Relaxed structures from a DFT study of Fe on Si's site in SiO2 (P3221)

They can include metastable forms and reference structures, such as a clean host or a free molecule. Learned potentials proposed many of the starting structures, and made any amorphous part.

A periodic cell (FeO96Si47, charge -1, net moment 5 μB), relaxed in HSE06:
144
Lattice="-12.2981 4.2602 0 -2.4596 -12.7805 0 7.3788 4.2602 10.8321" pbc="T T T"
Si -8.554 -6.266 0.003
Si -13.505 -6.135 0.02
Si -8.515 2.268 0.044
O -4.587 -10.222 0.634
O -12.011 -5.958 0.625
O -9.562 -1.797 0.641
O -4.622 -1.776 0.643
O -7.013 2.394 0.633
O -7.107 -6.009 0.663
O -2.196 -6.008 0.667
O -11.972 2.424 0.653
O -4.649 -6.762 1.14
O -7.088 -2.499 1.148
O -2.155 -2.534 1.119
O -9.566 -6.743 1.159
O -12.031 -2.5 1.155
O -9.483 1.683 1.217
O -4.549 1.732 1.17
O -2.125 -10.87 1.275
Si -3.615 -10.704 1.829
Si -11.03 -6.488 1.782
Si -6.09 -6.506 1.809
Si -1.18 -6.513 1.814
Si -8.541 -2.262 1.797
Si -3.593 -2.265 1.788
Si -6.019 1.94 1.796
Si -10.947 1.963 1.811
O -1.683 0.677 2.419
O -11.544 -7.85 2.463
O -6.605 -7.883 2.463
O -1.707 -7.877 2.483
O -9.039 -3.639 2.459
O -4.12 -3.623 2.472
O -11.469 0.592 2.479
O -6.527 0.565 2.462
O -10.941 -5.367 2.947
O -8.467 -1.131 2.943
O -3.494 -1.129 2.93
O 1.392 -1.148 2.95
O -5.971 3.069 2.945
O -3.622 -9.607 3.013
O -5.996 -5.377 2.954
O -1.074 -5.393 2.971
Si -7.539 -8.548 3.598
Si -2.638 -8.5 3.644
Si -9.977 -4.268 3.61
Si -0.125 -4.271 3.625
Si -5.063 -4.248 3.625
Si -7.518 -0.007 3.597
Si -2.577 0.019 3.584
Si -9.994 4.262 3.607
O -8.539 -7.451 4.218
O -8.447 1.151 4.222
O -3.555 -7.366 4.307
O -10.877 -3.122 4.29
O -6 -3.111 4.271
O -1.045 -3.111 4.251
O -3.525 1.122 4.274
O 1.357 1.109 4.293
O -9.042 -4.93 4.741
O -1.586 -0.59 4.698
O -1.687 -9.158 4.77
O -4.142 -4.884 4.778
O 0.791 -4.899 4.796
O -6.623 -0.621 4.779
O -9.045 3.635 4.756
O -4.144 3.619 4.759
Si -8.546 -6.324 5.374
Si -6.052 -1.979 5.426
Si -1.104 -1.963 5.383
Si 1.288 2.249 5.43
Si -8.525 2.254 5.395
Si -3.621 2.251 5.424
Si 1.324 -6.269 5.452
Si -3.643 -6.248 5.47
O -7.066 -6.158 5.955
O -4.584 -1.677 6.001
O 0.353 -1.741 6.035
O -2.172 -6.016 6.084
O -9.534 -1.749 6.121
O -7.075 2.485 6.052
O -2.174 2.51 6.079
O 2.742 2.499 6.075
O -2.112 -2.397 6.543
O -4.639 -6.769 6.616
O 0.291 -6.777 6.581
O -7.053 -2.459 6.596
O 2.776 -2.511 6.56
O -4.631 1.748 6.577
O 0.282 1.771 6.595
O -7.091 6.003 6.552
Si -6.141 -6.619 7.21
Si -1.161 -6.518 7.231
Si -3.602 -2.269 7.159
Si 1.327 -2.252 7.212
Si -6.088 1.97 7.221
Si -1.172 2.016 7.242
Si 3.77 2.01 7.218
Si -8.496 -2.237 7.266
O -4.095 -3.679 7.652
O -4.181 4.707 7.743
O -1.68 -7.893 7.884
O -9.008 -3.635 7.875
O 0.79 -3.619 7.87
O -6.61 0.588 7.855
O -1.694 0.636 7.877
O 3.256 0.638 7.883
O -6.259 -5.605 8.411
O -1.06 -5.397 8.381
O 3.84 -5.386 8.437
O -3.544 -1.165 8.353
O 1.402 -1.131 8.371
O -6.049 3.053 8.414
O -1.09 3.133 8.399
O 3.873 3.135 8.367
Si 2.37 -8.53 9.03
Fe -5.18 -4.254 9.024
Si -0.136 -4.258 9.029
Si -2.63 -0.029 9.012
Si 2.31 0.02 9.031
Si -5.07 4.201 8.987
Si -0.165 4.284 9.047
Si -7.542 0.045 9.06
O 3.8 -3.036 9.614
O -5.98 5.356 9.643
O 1.439 -7.391 9.685
O -1.066 -3.13 9.69
O -6.23 -2.889 9.651
O -3.573 1.094 9.68
O 1.36 1.16 9.654
O -1.096 5.416 9.688
O 0.799 -4.896 10.179
O -1.678 -0.633 10.167
O 3.218 -0.576 10.223
O -4.128 3.602 10.154
O 0.781 3.65 10.196
O 5.742 3.599 10.183
O -6.649 -0.429 10.315
O -4.094 -4.842 10.388
Si 1.346 -6.262 10.829
Si 3.739 -1.975 10.828
Si -3.637 2.227 10.824
Si 6.264 2.211 10.807
Si 1.299 2.267 10.828
